Relaxed structures from a DFT study of these cases:
- MoO2Cl2 adsorbed on a full inhibitor layer of aniline (bound by aniline → C6H6N* + ½ H2; 2.0 per nm²) on bare Co(0001)
- the reaction MoO2Cl2 → MoO2Cl* + Cl* at a full inhibitor layer of aniline (bound by aniline → C6H6N* + ½ H2; 2.0 per nm²) on bare Co(0001)
- the reaction [C6H5N]H* + MoO2Cl2 → [C6H5N]MoO2Cl* + HCl at a full inhibitor layer of aniline (bound by aniline → C6H6N* + ½ H2; 2.0 per nm²) on bare Co(0001)
- MoO2Cl2 adsorbed on a full inhibitor layer of aniline (bound by aniline → C6H6N* + ½ H2; 2.0 per nm²), less one molecule per cell, on bare Co(0001)
- the reaction MoO2Cl2 → MoO2Cl* + Cl* at a full inhibitor layer of aniline (bound by aniline → C6H6N* + ½ H2; 2.0 per nm²), less one molecule per cell, on bare Co(0001)
- the reaction MoO2Cl2 → MoOCl2* + O* at a full inhibitor layer of aniline (bound by aniline → C6H6N* + ½ H2; 2.0 per nm²), less one molecule per cell, on bare Co(0001)
- the reaction [C6H5N]H* + MoO2Cl2 → [C6H5N]MoOCl2(OH)* at a full inhibitor layer of aniline (bound by aniline → C6H6N* + ½ H2; 2.0 per nm²), less one molecule per cell, on bare Co(0001)

They can include metastable forms and reference structures, such as a clean host or a free molecule. Learned potentials proposed many of the starting structures, and made any amorphous part.

A slab (C18Co112H18N3, net moment 199.2 μB), relaxed in r2SCAN+rVV10 with the first 56 atoms held:
151
Lattice="13.0347 0 0 -6.5174 11.2884 0 0 0 22.5" pbc="T T F"
Co 3.724 0.537 6
Co 10.242 0.537 6
Co -0.466 1.344 6
Co 6.052 1.344 6
Co 1.862 2.15 6
Co 8.38 2.15 6
Co 4.19 2.957 6
Co 10.707 2.957 6
Co 0 3.763 6
Co 6.517 3.763 6
Co 2.328 4.569 6
Co 8.845 4.569 6
Co -1.862 5.375 6
Co 4.655 5.375 6
Co 0.465 6.182 6
Co 6.983 6.182 6
Co -3.724 6.988 6
Co 2.793 6.988 6
Co -1.397 7.794 6
Co 5.121 7.794 6
Co 0.931 8.601 6
Co 7.448 8.601 6
Co -3.259 9.407 6
Co 3.259 9.407 6
Co -0.931 10.213 6
Co 5.586 10.213 6
Co -5.121 11.02 6
Co 1.397 11.02 6
Co 5.121 0.269 8.001
Co 11.638 0.269 8.001
Co 0.931 1.075 8.001
Co 7.448 1.075 8.001
Co 3.259 1.881 8.001
Co 9.776 1.881 8.001
Co -0.931 2.688 8.001
Co 5.586 2.688 8.001
Co 1.397 3.494 8.001
Co 7.914 3.494 8.001
Co 3.724 4.3 8.001
Co 10.242 4.3 8.001
Co -0.465 5.107 8.001
Co 6.052 5.107 8.001
Co 1.862 5.913 8.001
Co 8.38 5.913 8.001
Co -2.328 6.719 8.001
Co 4.19 6.719 8.001
Co 0 7.526 8.001
Co 6.517 7.526 8.001
Co -4.19 8.332 8.001
Co 2.328 8.332 8.001
Co -1.862 9.138 8.001
Co 4.655 9.138 8.001
Co 0.466 9.945 8.001
Co 6.983 9.945 8.001
Co -3.724 10.751 8.001
Co 2.793 10.751 8.001
Co 10.256 0.567 10.04
Co -0.449 1.341 10.049
Co 4.18 2.962 10.043
Co 0.034 3.764 10.038
Co 6.531 3.759 9.995
Co 0.477 6.199 10.017
Co 7.032 6.178 10.031
Co -1.387 7.793 10.043
Co 5.114 7.773 10.036
Co 7.445 8.629 10.039
Co -3.253 9.408 10.01
Co 3.242 9.41 10.037
Co 3.73 0.532 10.071
Co 6.053 1.317 10.094
Co 1.855 2.141 10.113
Co 8.369 2.155 10.106
Co 10.692 2.977 10.06
Co 2.322 4.572 10.084
Co 8.883 4.593 10.134
Co -1.854 5.369 10.058
Co 4.645 5.393 10.066
Co -3.728 6.992 10.067
Co 2.822 7.018 10.125
Co 0.951 8.615 10.056
Co -0.94 10.229 10.055
Co 5.59 10.199 10.056
Co -5.146 11.029 10.112
Co 1.394 11.059 10.054
Co 11.657 0.259 11.941
Co -0.911 2.704 11.909
Co 5.631 2.715 11.898
Co -0.421 5.102 11.916
Co 6.056 5.114 11.898
Co 6.513 7.508 11.893
Co -4.196 8.357 11.937
Co -1.855 9.132 11.935
Co 4.624 9.111 11.927
Co 0.437 9.983 11.932
Co 2.813 10.74 11.909
Co 9.773 1.843 12.045
Co 3.347 1.855 12.002
Co 7.875 3.551 11.977
Co 3.717 4.268 12.012
Co 1.823 5.965 11.957
Co -2.334 6.71 11.961
Co 0.005 7.549 11.967
Co -3.731 10.692 11.952
Co 0.9 1.087 12.132
Co 1.434 3.47 12.125
Co 10.343 4.306 12.147
Co 2.281 8.41 12.142
Co 6.93 9.862 12.126
Co 5.168 0.29 12.169
Co 7.468 1.036 12.182
Co 8.362 5.976 12.152
Co 4.247 6.732 12.159
N 4.026 0.902 13.702
N 8.581 1.637 13.739
N 2.527 4.102 13.732
C 2.78 0.273 13.915
C 8.74 3.018 13.942
C 2.621 5.484 13.93
C 7.594 3.864 14.028
C 1.43 6.271 13.991
C -3.827 10.134 13.975
C 1.589 1.071 14.137
C 10.064 3.59 14.119
C 7.772 5.3 14.135
C 3.91 6.111 14.141
C 1.538 7.713 14.102
C -5.137 9.515 14.081
C 0.324 0.454 14.204
C -2.807 4.994 14.192
C 9.073 5.862 14.182
C 4.003 7.518 14.215
C 2.811 8.334 14.191
C 6.724 10.308 14.172
H 3.174 3.574 14.314
H 0.518 5.776 14.313
H -2.946 9.581 14.291
H 9.126 1.06 14.372
H 4.304 1.559 14.426
H 6.662 3.414 14.355
H 0.666 8.265 14.438
H 7.844 8.485 14.421
H 1.701 2.091 14.479
H 10.861 2.934 14.454
H 4.719 5.484 14.5
H 6.939 5.892 14.501
H -0.522 1.028 14.566
H -1.873 5.397 14.564
H -3.829 6.866 14.566
H 4.919 7.958 14.591
H 2.874 9.347 14.571
H 5.812 9.868 14.555

A slab (C18Cl2Co112H18MoN3O2, net moment 199 μB), relaxed in r2SCAN+rVV10 with the first 56 atoms held:
156
Lattice="13.0347 0 0 -6.5174 11.2884 0 0 0 25" pbc="T T F"
Co 3.724 0.537 6
Co 10.242 0.537 6
Co -0.466 1.344 6
Co 6.052 1.344 6
Co 1.862 2.15 6
Co 8.38 2.15 6
Co 4.19 2.957 6
Co 10.707 2.957 6
Co 0 3.763 6
Co 6.517 3.763 6
Co 2.328 4.569 6
Co 8.845 4.569 6
Co -1.862 5.375 6
Co 4.655 5.375 6
Co 0.465 6.182 6
Co 6.983 6.182 6
Co -3.724 6.988 6
Co 2.793 6.988 6
Co -1.397 7.794 6
Co 5.121 7.794 6
Co 0.931 8.601 6
Co 7.448 8.601 6
Co -3.259 9.407 6
Co 3.259 9.407 6
Co -0.931 10.213 6
Co 5.586 10.213 6
Co -5.121 11.02 6
Co 1.397 11.02 6
Co 5.121 0.269 8.001
Co 11.638 0.269 8.001
Co 0.931 1.075 8.001
Co 7.448 1.075 8.001
Co 3.259 1.881 8.001
Co 9.776 1.881 8.001
Co -0.931 2.688 8.001
Co 5.586 2.688 8.001
Co 1.397 3.494 8.001
Co 7.914 3.494 8.001
Co 3.724 4.3 8.001
Co 10.242 4.3 8.001
Co -0.465 5.107 8.001
Co 6.052 5.107 8.001
Co 1.862 5.913 8.001
Co 8.38 5.913 8.001
Co -2.328 6.719 8.001
Co 4.19 6.719 8.001
Co 0 7.526 8.001
Co 6.517 7.526 8.001
Co -4.19 8.332 8.001
Co 2.328 8.332 8.001
Co -1.862 9.138 8.001
Co 4.655 9.138 8.001
Co 0.466 9.945 8.001
Co 6.983 9.945 8.001
Co -3.724 10.751 8.001
Co 2.793 10.751 8.001
Co 3.714 0.545 10.047
Co 10.235 0.575 10.025
Co -0.458 1.363 10.025
Co 6.068 1.354 10.043
Co 6.54 3.772 10.036
Co 4.635 5.369 10.048
Co 6.99 6.199 10.043
Co 5.14 7.786 10.039
Co 3.246 9.404 10.038
Co -0.932 10.194 10.043
Co 5.612 10.211 10.031
Co 1.885 2.15 10.096
Co 8.386 2.164 10.127
Co 4.174 2.95 10.064
Co 10.691 2.975 10.087
Co 0.027 3.762 10.062
Co 2.326 4.566 10.07
Co 8.866 4.57 10.088
Co -1.864 5.357 10.055
Co 0.465 6.199 10.051
Co -3.732 7.017 10.065
Co 2.802 7.022 10.064
Co -1.357 7.804 10.081
Co 0.952 8.578 10.111
Co 7.48 8.626 10.119
Co -3.251 9.393 10.09
Co -5.127 11.008 10.065
Co 1.376 11.044 10.053
Co 5.145 0.292 11.931
Co 11.61 0.265 11.89
Co 5.577 2.725 11.919
Co 6.017 5.128 11.919
Co 1.889 5.938 11.935
Co -2.325 6.726 11.918
Co 4.643 9.152 11.903
Co 2.814 10.759 11.897
Co 0.875 1.096 11.969
Co -0.907 2.699 11.96
Co -0.453 5.095 11.956
Co 8.36 5.93 11.978
Co 4.229 6.72 11.982
Co 6.507 7.533 11.994
Co 0.537 9.948 11.992
Co -3.74 10.731 11.965
Co 7.441 1.088 12.07
Co 3.285 1.83 12.107
Co 9.825 1.859 12.094
Co 1.422 3.434 12.092
Co 7.859 3.554 12.057
Co 3.736 4.245 12.052
Co 10.267 4.335 12.107
Co -0.007 7.488 12.122
Co -1.835 9.118 12.075
Co 6.891 9.967 12.123
Co -4.158 8.301 12.181
Co 2.382 8.376 12.184
O -0.79 10.318 13.346
N 2.403 4.26 13.62
N 3.557 0.619 13.687
C 2.006 5.587 13.891
C 0.609 5.936 13.891
C 2.955 6.669 13.926
C -3.856 10.875 13.942
C -5.277 11.16 13.884
C 8.7 4.508 14.006
H 0.96 0.919 14.071
C 8.278 2.075 14.136
C 10.598 2.959 14.082
C 7.778 3.415 14.089
C 10.113 4.303 14.134
H -0.088 5.106 14.065
H 4.009 6.402 14.086
C 7.21 8.774 14.115
C -3.46 9.485 14.099
C 6.788 10.138 14.138
N 7.414 1.002 14.226
C 9.697 1.846 14.151
C 0.179 7.275 14.19
C 2.54 8.003 14.248
C -4.432 8.458 14.239
H -1.395 2.777 14.347
H 8.298 5.491 14.254
C 1.16 8.301 14.303
H 7.944 0.144 14.364
H 6.766 3.592 14.425
H 2.914 3.783 14.365
H 6.489 8.003 14.38
H -2.45 9.276 14.429
H 10.06 0.896 14.53
H -2.303 5.091 14.547
H 5.798 10.4 14.494
Mo 5.366 0.554 14.605
H -0.804 7.438 14.614
H 3.265 8.703 14.645
H -4.146 7.517 14.693
H 0.834 9.264 14.669
Cl 4.802 2.719 15.601
H 5.589 4.649 15.957
O -1.152 10.902 16.001
Cl 5.988 5.892 16.102

A slab (C18ClCo112H17MoN3O2, net moment 199 μB), relaxed in r2SCAN+rVV10 with the first 56 atoms held:
154
Lattice="13.0347 0 0 -6.5174 11.2884 0 0 0 25" pbc="T T F"
Co 3.724 0.537 6
Co 10.242 0.537 6
Co -0.466 1.344 6
Co 6.052 1.344 6
Co 1.862 2.15 6
Co 8.38 2.15 6
Co 4.19 2.957 6
Co 10.707 2.957 6
Co 0 3.763 6
Co 6.517 3.763 6
Co 2.328 4.569 6
Co 8.845 4.569 6
Co -1.862 5.375 6
Co 4.655 5.375 6
Co 0.465 6.182 6
Co 6.983 6.182 6
Co -3.724 6.988 6
Co 2.793 6.988 6
Co -1.397 7.794 6
Co 5.121 7.794 6
Co 0.931 8.601 6
Co 7.448 8.601 6
Co -3.259 9.407 6
Co 3.259 9.407 6
Co -0.931 10.213 6
Co 5.586 10.213 6
Co -5.121 11.02 6
Co 1.397 11.02 6
Co 5.121 0.269 8.001
Co 11.638 0.269 8.001
Co 0.931 1.075 8.001
Co 7.448 1.075 8.001
Co 3.259 1.881 8.001
Co 9.776 1.881 8.001
Co -0.931 2.688 8.001
Co 5.586 2.688 8.001
Co 1.397 3.494 8.001
Co 7.914 3.494 8.001
Co 3.724 4.3 8.001
Co 10.242 4.3 8.001
Co -0.465 5.107 8.001
Co 6.052 5.107 8.001
Co 1.862 5.913 8.001
Co 8.38 5.913 8.001
Co -2.328 6.719 8.001
Co 4.19 6.719 8.001
Co 0 7.526 8.001
Co 6.517 7.526 8.001
Co -4.19 8.332 8.001
Co 2.328 8.332 8.001
Co -1.862 9.138 8.001
Co 4.655 9.138 8.001
Co 0.466 9.945 8.001
Co 6.983 9.945 8.001
Co -3.724 10.751 8.001
Co 2.793 10.751 8.001
Co 3.714 0.544 10.045
Co 10.235 0.574 10.025
Co -0.459 1.363 10.025
Co 6.068 1.354 10.044
Co 6.541 3.771 10.036
Co 4.636 5.369 10.048
Co 6.992 6.198 10.042
Co 5.142 7.786 10.04
Co 3.246 9.402 10.04
Co -0.93 10.195 10.045
Co 5.612 10.21 10.032
Co 1.883 2.149 10.094
Co 8.387 2.165 10.128
Co 4.174 2.949 10.062
Co 10.691 2.974 10.087
Co 0.028 3.761 10.063
Co 2.325 4.565 10.068
Co 8.867 4.569 10.088
Co -1.863 5.357 10.054
Co 0.466 6.199 10.052
Co -3.73 7.017 10.065
Co 2.802 7.021 10.067
Co -1.355 7.805 10.081
Co 0.954 8.58 10.112
Co 7.482 8.625 10.119
Co -3.25 9.391 10.091
Co -5.128 11.008 10.065
Co 1.378 11.044 10.052
Co 5.141 0.294 11.932
Co 11.61 0.263 11.891
Co 5.576 2.728 11.921
Co 6.019 5.129 11.917
Co 1.889 5.934 11.936
Co -2.322 6.725 11.916
Co 4.645 9.151 11.906
Co 2.815 10.758 11.899
Co 0.875 1.092 11.969
Co -0.907 2.697 11.96
Co 3.736 4.249 12.045
Co -0.452 5.094 11.956
Co 8.364 5.929 11.976
Co 4.232 6.721 11.984
Co 6.509 7.529 11.996
Co 0.539 9.951 11.993
Co -3.74 10.73 11.963
Co 7.441 1.09 12.066
Co 3.281 1.83 12.099
Co 9.825 1.86 12.095
Co 1.423 3.431 12.092
Co 7.861 3.554 12.062
Co 10.27 4.335 12.107
Co -0.004 7.489 12.119
Co -1.831 9.12 12.08
Co 6.894 9.963 12.123
Co -4.156 8.297 12.185
Co 2.386 8.376 12.195
O -0.779 10.332 13.347
N 2.397 4.261 13.621
N 3.559 0.624 13.68
C 2.005 5.587 13.897
C 0.607 5.937 13.884
C -3.845 10.875 13.94
C -5.269 11.146 13.883
C 8.722 4.519 14.007
C 2.954 6.667 13.951
H 0.958 0.902 14.073
C 8.276 2.092 14.14
C 10.605 2.955 14.081
C 7.786 3.437 14.097
C 10.133 4.304 14.134
H -0.089 5.106 14.057
H 4.007 6.394 14.106
C 7.242 8.754 14.121
C -3.436 9.488 14.094
C 6.806 10.114 14.139
N 7.408 1.02 14.228
C 9.694 1.85 14.152
H 8.334 5.511 14.242
C 0.176 7.276 14.185
C -4.398 8.452 14.241
H -1.389 2.764 14.344
H 2.952 3.798 14.345
C 2.537 8.003 14.261
C 1.157 8.302 14.305
H 7.938 0.16 14.355
H 6.781 3.627 14.447
H 6.526 7.978 14.39
H -2.423 9.286 14.416
H 10.049 0.897 14.528
H -2.275 5.087 14.545
H 5.815 10.367 14.499
Mo 5.364 0.57 14.617
H -0.808 7.438 14.606
H -4.094 7.515 14.692
H 3.259 8.709 14.653
H 0.829 9.266 14.667
Cl 4.868 2.747 15.507
O -1.184 10.918 16.012

A slab (C12Cl2Co112H12MoN2O2, net moment 199.6 μB), relaxed in r2SCAN+rVV10 with the first 56 atoms held:
143
Lattice="13.0347 0 0 -6.5174 11.2884 0 0 0 22.5" pbc="T T F"
Co 3.724 0.537 6
Co 10.242 0.537 6
Co -0.466 1.344 6
Co 6.052 1.344 6
Co 1.862 2.15 6
Co 8.38 2.15 6
Co 4.19 2.957 6
Co 10.707 2.957 6
Co 0 3.763 6
Co 6.517 3.763 6
Co 2.328 4.569 6
Co 8.845 4.569 6
Co -1.862 5.375 6
Co 4.655 5.375 6
Co 0.465 6.182 6
Co 6.983 6.182 6
Co -3.724 6.988 6
Co 2.793 6.988 6
Co -1.397 7.794 6
Co 5.121 7.794 6
Co 0.931 8.601 6
Co 7.448 8.601 6
Co -3.259 9.407 6
Co 3.259 9.407 6
Co -0.931 10.213 6
Co 5.586 10.213 6
Co -5.121 11.02 6
Co 1.397 11.02 6
Co 5.121 0.269 8.001
Co 11.638 0.269 8.001
Co 0.931 1.075 8.001
Co 7.448 1.075 8.001
Co 3.259 1.881 8.001
Co 9.776 1.881 8.001
Co -0.931 2.688 8.001
Co 5.586 2.688 8.001
Co 1.397 3.494 8.001
Co 7.914 3.494 8.001
Co 3.724 4.3 8.001
Co 10.242 4.3 8.001
Co -0.465 5.107 8.001
Co 6.052 5.107 8.001
Co 1.862 5.913 8.001
Co 8.38 5.913 8.001
Co -2.328 6.719 8.001
Co 4.19 6.719 8.001
Co 0 7.526 8.001
Co 6.517 7.526 8.001
Co -4.19 8.332 8.001
Co 2.328 8.332 8.001
Co -1.862 9.138 8.001
Co 4.655 9.138 8.001
Co 0.466 9.945 8.001
Co 6.983 9.945 8.001
Co -3.724 10.751 8.001
Co 2.793 10.751 8.001
Co 3.729 0.54 10.045
Co 10.238 0.571 10.048
Co -0.47 1.355 10.034
Co 6.502 3.759 10.022
Co 2.353 4.538 10.045
Co 0.443 6.202 10.022
Co 3.253 9.428 10.041
Co 1.385 11.029 10.024
Co 6.043 1.345 10.078
Co 1.848 2.15 10.059
Co 8.398 2.134 10.078
Co 4.199 2.971 10.067
Co 10.693 2.968 10.068
Co 0.01 3.784 10.063
Co 8.873 4.578 10.069
Co -1.857 5.365 10.062
Co 4.634 5.394 10.1
Co 7.007 6.187 10.052
Co -3.738 7.008 10.076
Co 2.845 7.04 10.063
Co -1.379 7.805 10.057
Co 5.132 7.789 10.07
Co 0.945 8.596 10.082
Co 7.47 8.635 10.099
Co -3.267 9.402 10.081
Co -0.943 10.228 10.07
Co 5.61 10.214 10.056
Co -5.131 11.015 10.078
Co 1.897 5.926 11.816
Co 11.58 0.283 11.938
Co 3.236 1.913 11.945
Co -0.949 2.678 11.928
Co 7.868 3.52 11.902
Co 6.056 5.123 11.935
Co -2.293 6.696 11.93
Co 4.625 9.178 11.935
Co 0.46 9.975 11.938
Co 2.779 10.783 11.937
Co 0.876 1.098 11.983
Co 7.427 1.051 12.039
Co 5.605 2.675 12.033
Co 1.36 3.496 12.028
Co -0.406 5.112 12.021
Co 6.544 7.535 11.955
Co -1.831 9.11 11.988
Co -3.745 10.772 11.984
Co 5.114 0.268 12.073
Co 9.762 1.937 12.149
Co 3.752 4.239 12.122
Co 10.298 4.33 12.093
Co 8.399 5.881 12.072
Co 0.037 7.522 12.053
Co -4.15 8.29 12.124
Co 2.3 8.368 12.07
Co 4.262 6.791 12.185
Co 6.927 9.968 12.15
N 3.86 0.584 13.65
N 6.61 1.988 13.627
C 7.698 2.859 13.881
C 7.449 4.265 13.898
C -3.136 9.523 13.911
Mo 2.788 5.711 13.982
C -3.594 10.884 13.953
C -5.018 11.125 13.988
H 3.632 1.492 14.074
C 9.046 2.362 14.084
C 10.125 3.307 14.139
O 3.59 4.118 14.088
H 6.42 4.577 14.11
C 9.87 4.719 14.132
C 8.514 5.21 14.091
O 4.12 6.889 14.134
H -2.069 9.361 14.116
H 1.16 0.86 14.19
Cl 1.168 7.794 14.222
C -4.042 8.443 14.153
C 7.585 8.701 14.154
C 7.098 10.045 14.203
Cl 0.535 4.424 14.279
H 6.285 1.421 14.404
H 6.9 7.908 14.448
H 9.168 1.379 14.531
H 11.088 2.974 14.51
H -2.388 5.364 14.529
H 8.262 6.113 14.632
H -3.639 7.537 14.577
H 6.11 10.24 14.599

A slab (C12Cl2Co112H12MoN2O2, net moment 198.9 μB), relaxed in r2SCAN+rVV10 with the first 56 atoms held:
143
Lattice="13.0347 0 0 -6.5174 11.2884 0 0 0 22.5" pbc="T T F"
Co 3.724 0.537 6
Co 10.242 0.537 6
Co -0.466 1.344 6
Co 6.052 1.344 6
Co 1.862 2.15 6
Co 8.38 2.15 6
Co 4.19 2.957 6
Co 10.707 2.957 6
Co 0 3.763 6
Co 6.517 3.763 6
Co 2.328 4.569 6
Co 8.845 4.569 6
Co -1.862 5.375 6
Co 4.655 5.375 6
Co 0.465 6.182 6
Co 6.983 6.182 6
Co -3.724 6.988 6
Co 2.793 6.988 6
Co -1.397 7.794 6
Co 5.121 7.794 6
Co 0.931 8.601 6
Co 7.448 8.601 6
Co -3.259 9.407 6
Co 3.259 9.407 6
Co -0.931 10.213 6
Co 5.586 10.213 6
Co -5.121 11.02 6
Co 1.397 11.02 6
Co 5.121 0.269 8.001
Co 11.638 0.269 8.001
Co 0.931 1.075 8.001
Co 7.448 1.075 8.001
Co 3.259 1.881 8.001
Co 9.776 1.881 8.001
Co -0.931 2.688 8.001
Co 5.586 2.688 8.001
Co 1.397 3.494 8.001
Co 7.914 3.494 8.001
Co 3.724 4.3 8.001
Co 10.242 4.3 8.001
Co -0.465 5.107 8.001
Co 6.052 5.107 8.001
Co 1.862 5.913 8.001
Co 8.38 5.913 8.001
Co -2.328 6.719 8.001
Co 4.19 6.719 8.001
Co 0 7.526 8.001
Co 6.517 7.526 8.001
Co -4.19 8.332 8.001
Co 2.328 8.332 8.001
Co -1.862 9.138 8.001
Co 4.655 9.138 8.001
Co 0.466 9.945 8.001
Co 6.983 9.945 8.001
Co -3.724 10.751 8.001
Co 2.793 10.751 8.001
Co 6.497 3.745 10.035
Co 0.022 3.776 10.045
Co 2.332 4.537 10.008
Co -1.853 5.367 10.048
Co 7.007 6.169 10.042
Co 2.825 7.033 10.033
Co -3.255 9.405 10.015
Co 3.244 9.427 10.048
Co 1.389 11.036 10.032
Co 3.727 0.525 10.095
Co 10.251 0.566 10.06
Co 6.038 1.338 10.119
Co -0.454 1.352 10.062
Co 1.852 2.127 10.099
Co 8.394 2.13 10.074
Co 4.188 2.936 10.065
Co 10.7 2.968 10.061
Co 8.869 4.576 10.062
Co 4.652 5.389 10.055
Co 0.457 6.223 10.075
Co -3.732 6.988 10.057
Co -1.371 7.796 10.066
Co 5.119 7.787 10.056
Co 0.93 8.591 10.091
Co 7.443 8.621 10.052
Co -0.934 10.238 10.057
Co 5.593 10.209 10.058
Co -5.148 11.028 10.113
Co 1.966 5.912 11.838
Co -0.938 2.685 11.923
Co 7.887 3.533 11.899
Co -2.321 6.719 11.938
Co 6.518 7.502 11.919
Co -4.189 8.327 11.947
Co -1.844 9.136 11.932
Co 4.638 9.157 11.938
Co 0.466 9.952 11.95
Co 2.767 10.8 11.937
Co 11.63 0.271 11.959
Co 3.284 1.876 12.029
Co 3.744 4.289 11.958
Co -0.428 5.085 11.982
Co 6.037 5.128 11.962
Co 2.349 8.375 12.045
Co -3.753 10.67 11.963
Co 0.894 1.096 12.115
Co 7.416 1.078 12.072
Co 9.776 1.948 12.12
Co 5.597 2.703 12.066
Co 1.424 3.522 12.056
Co 10.296 4.341 12.055
Co 8.393 5.917 12.08
Co 4.217 6.748 12.086
Co 6.936 9.873 12.125
Co 5.1 0.244 12.174
Co -0.015 7.534 12.214
N 4.002 0.91 13.743
N 6.682 2.149 13.666
O 0.231 4.207 13.666
C 2.746 0.332 13.947
C 7.771 3.028 13.889
C 7.539 4.447 13.885
Mo 1.254 5.728 13.981
C -3.885 10.196 14.011
C 1.568 1.156 14.142
C 9.114 2.526 14.076
C 10.2 3.462 14.133
H 6.515 4.768 14.112
C 9.966 4.87 14.114
C 8.618 5.383 14.091
Cl 3.244 7.634 14.125
C -5.197 9.596 14.12
C 0.296 0.55 14.202
O 0.109 7.052 14.173
C 6.675 10.402 14.181
H 4.167 1.744 14.305
H -3.012 9.635 14.333
H 6.451 1.532 14.441
H 9.235 1.534 14.505
H 1.704 2.177 14.486
H 11.173 3.127 14.473
H -2.274 5.519 14.469
H 7.772 8.568 14.459
H 5.752 9.967 14.546
H -0.544 1.139 14.557
H 8.408 6.312 14.61
Cl 2.653 4.639 15.526

A slab (C12Cl2Co112H12MoN2O2, net moment 199.7 μB), relaxed in r2SCAN+rVV10 with the first 56 atoms held:
143
Lattice="13.0347 0 0 -6.5174 11.2884 0 0 0 22.5" pbc="T T F"
Co 3.724 0.537 6
Co 10.242 0.537 6
Co -0.466 1.344 6
Co 6.052 1.344 6
Co 1.862 2.15 6
Co 8.38 2.15 6
Co 4.19 2.957 6
Co 10.707 2.957 6
Co 0 3.763 6
Co 6.517 3.763 6
Co 2.328 4.569 6
Co 8.845 4.569 6
Co -1.862 5.375 6
Co 4.655 5.375 6
Co 0.465 6.182 6
Co 6.983 6.182 6
Co -3.724 6.988 6
Co 2.793 6.988 6
Co -1.397 7.794 6
Co 5.121 7.794 6
Co 0.931 8.601 6
Co 7.448 8.601 6
Co -3.259 9.407 6
Co 3.259 9.407 6
Co -0.931 10.213 6
Co 5.586 10.213 6
Co -5.121 11.02 6
Co 1.397 11.02 6
Co 5.121 0.269 8.001
Co 11.638 0.269 8.001
Co 0.931 1.075 8.001
Co 7.448 1.075 8.001
Co 3.259 1.881 8.001
Co 9.776 1.881 8.001
Co -0.931 2.688 8.001
Co 5.586 2.688 8.001
Co 1.397 3.494 8.001
Co 7.914 3.494 8.001
Co 3.724 4.3 8.001
Co 10.242 4.3 8.001
Co -0.465 5.107 8.001
Co 6.052 5.107 8.001
Co 1.862 5.913 8.001
Co 8.38 5.913 8.001
Co -2.328 6.719 8.001
Co 4.19 6.719 8.001
Co 0 7.526 8.001
Co 6.517 7.526 8.001
Co -4.19 8.332 8.001
Co 2.328 8.332 8.001
Co -1.862 9.138 8.001
Co 4.655 9.138 8.001
Co 0.466 9.945 8.001
Co 6.983 9.945 8.001
Co -3.724 10.751 8.001
Co 2.793 10.751 8.001
Co 10.256 0.553 10.042
Co 8.383 2.138 10.048
Co 0.017 3.784 10.022
Co 6.512 3.761 10.035
Co 0.479 6.211 10.04
Co 7.012 6.185 10.036
Co 7.438 8.638 10.044
Co -3.25 9.414 10.009
Co 3.24 9.415 10.042
Co 3.739 0.525 10.069
Co 6.048 1.335 10.113
Co -0.455 1.356 10.057
Co 1.859 2.13 10.057
Co 4.192 2.961 10.062
Co 10.704 2.984 10.054
Co 2.36 4.568 10.057
Co 8.872 4.6 10.085
Co -1.855 5.375 10.067
Co 4.645 5.387 10.097
Co -3.728 6.998 10.061
Co 2.815 7.003 10.107
Co -1.378 7.791 10.057
Co 5.104 7.779 10.051
Co 0.932 8.605 10.095
Co -0.92 10.23 10.067
Co 5.595 10.212 10.057
Co -5.148 11.038 10.121
Co 1.391 11.033 10.053
Co -0.909 2.723 11.919
Co 1.391 3.492 11.935
Co 7.955 3.513 11.914
Co -0.425 5.125 11.949
Co 6.065 5.136 11.942
Co 6.506 7.535 11.906
Co -4.202 8.347 11.927
Co -1.877 9.13 11.92
Co 4.634 9.163 11.93
Co 2.798 10.788 11.937
Co 11.663 0.273 11.962
Co 3.301 1.85 11.971
Co 9.817 1.89 11.976
Co 5.65 2.685 12.029
Co 1.848 5.89 11.974
Co -2.326 6.715 11.963
Co 2.33 8.366 12.044
Co 0.442 10.004 12.019
Co -3.744 10.679 11.96
Co 0.898 1.134 12.128
Co 7.442 1.081 12.082
Co 3.757 4.237 12.075
Co 10.301 4.311 12.112
Co 8.374 5.969 12.101
Co -0.018 7.509 12.071
Co 6.941 9.898 12.143
Co 5.108 0.256 12.155
Co 4.22 6.782 12.154
N 6.807 2.206 13.633
N 4.045 0.968 13.73
C 2.781 0.414 13.936
C 9.14 3.037 13.918
C 7.722 3.263 13.897
C 7.273 4.625 13.918
Cl 0.896 8.717 13.914
C -3.874 10.282 14.018
C 1.613 1.259 14.117
H 9.476 2.002 14.083
O 3.688 4.048 14.08
H 6.202 4.796 14.095
Mo 2.854 5.613 14.1
C -5.194 9.703 14.139
C 0.328 0.671 14.195
H 4.171 1.858 14.214
C 10.07 4.106 14.165
C 9.587 5.445 14.183
C 8.186 5.707 14.156
O 4.095 6.863 14.167
C 6.689 10.524 14.192
H 6.447 1.716 14.448
H 1.772 2.28 14.449
H -3.01 9.715 14.35
H -2.771 6.233 14.5
H 7.763 8.685 14.5
H -0.5 1.274 14.551
H -1.98 3.889 14.561
H 7.8 6.631 14.565
H 5.761 10.105 14.563
Cl 1.122 5.515 15.621
